Relaxed crystal structures

Tl2Si2O5 (Fm-3m), relaxed in r2SCAN:
{"group": "Fm-3m", "cell": {"a": 14.419}, "sites": [["Tl", "32f", 0.3458, 0.3458, 0.3458], ["Si", "32f", 0.1088, 0.1088, 0.1088], ["O", "32f", 0.1728, 0.1728, 0.1728], ["O", "48h", 0, 0.1299, 0.1299]]}

Tl2Si2O5 (Fm-3), relaxed in r2SCAN:
{"group": "Fm-3", "cell": {"a": 14.375}, "sites": [["Tl", "32f", 0.3461, 0.3461, 0.3461], ["Si", "32f", 0.1083, 0.1083, 0.1083], ["O", "32f", 0.1725, 0.1725, 0.1725], ["O", "48h", 0, 0.1405, 0.117]]}

Sr2Pb3Si3O11 (P-6), relaxed in r2SCAN:
{"group": "P-6", "cell": {"a": 10.033, "c": 10.479}, "sites": [["Pb", "6l", 0.2714, 0.269, 0.1817], ["Pb", "3k", 0.2665, 0.0088, 0.5], ["Sr", "2h", "1/3", "2/3", 0.3346], ["Sr", "2i", "2/3", "1/3", 0.3283], ["Sr", "1c", "1/3", "2/3", 0], ["Sr", "1e", "2/3", "1/3", 0], ["Si", "6l", 0.0228, 0.3992, 0.1481], ["Si", "3k", 0.3994, 0.3792, 0.5], ["O", "6l", 0.0876, 0.3243, 0.2519], ["O", "6l", 0.1196, 0.5877, 0.1655], ["O", "6l", 0.8423, 0.3323, 0.1595], ["O", "3j", 0.073, 0.3719, 0], ["O", "3k", 0.3203, 0.4834, 0.5], ["O", "3k", 0.589, 0.4793, 0.5], ["O", "6l", 0.3509, 0.2607, 0.3778]]}

PbBi2ThSi3O12 (P213), relaxed in r2SCAN:
{"group": "P2_13", "cell": {"a": 10.412}, "sites": [["Pb", "4a", 0.0784, 0.0784, 0.0784], ["Bi", "4a", 0.3305, 0.3305, 0.3305], ["Th", "4a", 0.5823, 0.5823, 0.5823], ["Bi", "4a", 0.8332, 0.8332, 0.8332], ["Si", "12b", 0.3832, 0.0007, 0.244], ["O", "12b", 0.0566, 0.1185, 0.3069], ["O", "12b", 0.3808, 0.3089, 0.5304], ["O", "12b", 0.5529, 0.6459, 0.7875], ["O", "12b", 0.8817, 0.8053, 0.0331]]}

PbBi2Si3O9(TeO3) (P213), relaxed in r2SCAN:
{"group": "P2_13", "cell": {"a": 10.285}, "sites": [["Pb", "4a", 0.0731, 0.0731, 0.0731], ["Bi", "4a", 0.3303, 0.3303, 0.3303], ["Te", "4a", 0.5978, 0.5978, 0.5978], ["Bi", "4a", 0.8383, 0.8383, 0.8383], ["Si", "12b", 0.3744, 0.9989, 0.2359], ["O", "12b", 0.058, 0.114, 0.2956], ["O", "12b", 0.376, 0.3078, 0.5358], ["O", "12b", 0.5625, 0.6522, 0.7754], ["O", "12b", 0.8878, 0.81, 0.0434]]}

Pb2Si3O6(TeO3)2 (P213), relaxed in r2SCAN:
{"group": "P2_13", "cell": {"a": 10.257}, "sites": [["Pb", "4a", 0.0795, 0.0795, 0.0795], ["Pb", "4a", 0.3178, 0.3178, 0.3178], ["Te", "4a", 0.5952, 0.5952, 0.5952], ["Te", "4a", 0.8517, 0.8517, 0.8517], ["Si", "12b", 0.3776, 0.9841, 0.2373], ["O", "12b", 0.0572, 0.12, 0.3034], ["O", "12b", 0.357, 0.3064, 0.5414], ["O", "12b", 0.5597, 0.6461, 0.7744], ["O", "12b", 0.9088, 0.815, 0.0295]]}

BaBi2Si3O9(TeO3) (P213), relaxed in r2SCAN:
{"group": "P2_13", "cell": {"a": 10.325}, "sites": [["Ba", "4a", 0.0562, 0.0562, 0.0562], ["Bi", "4a", 0.3275, 0.3275, 0.3275], ["Te", "4a", 0.5989, 0.5989, 0.5989], ["Bi", "4a", 0.8374, 0.8374, 0.8374], ["Si", "12b", 0.3774, 0.996, 0.2323], ["O", "12b", 0.0541, 0.109, 0.3047], ["O", "12b", 0.3709, 0.3034, 0.5314], ["O", "12b", 0.5641, 0.6568, 0.7774], ["O", "12b", 0.8946, 0.814, 0.0415]]}

Ba2Si3O6(TeO3)2 (P213), relaxed in r2SCAN:
{"group": "P2_13", "cell": {"a": 10.337}, "sites": [["Ba", "4a", 0.062, 0.062, 0.062], ["Ba", "4a", 0.2933, 0.2933, 0.2933], ["Te", "4a", 0.5948, 0.5948, 0.5948], ["Te", "4a", 0.8521, 0.8521, 0.8521], ["Si", "12b", 0.3795, 0.9769, 0.2352], ["O", "12b", 0.057, 0.1213, 0.3111], ["O", "12b", 0.3469, 0.3002, 0.5445], ["O", "12b", 0.557, 0.6473, 0.7726], ["O", "12b", 0.919, 0.8196, 0.03]]}

Ba2Si3O6(TeO3)2 (Fdd2), relaxed in r2SCAN:
{"group": "Fdd2", "cell": {"a": 14.884, "b": 14.807, "c": 10.201}, "sites": [["Te", "16b", 0.1354, 0.9718, 0.095], ["Ba", "16b", 0.3184, 0.1289, 0.945], ["Si", "8a", 0, 0, 0.3641], ["Si", "16b", 0.3118, 0.068, 0.2683], ["O", "16b", 0.0885, 0.9753, 0.2734], ["O", "16b", 0.227, 0.0523, 0.1586], ["O", "16b", 0.0548, 0.0731, 0.0526], ["O", "16b", 0.2705, 0.1575, 0.6929], ["O", "16b", 0.2037, -0.0081, 0.8987], ["O", "16b", 0.1511, 0.2006, 0.9383]]}
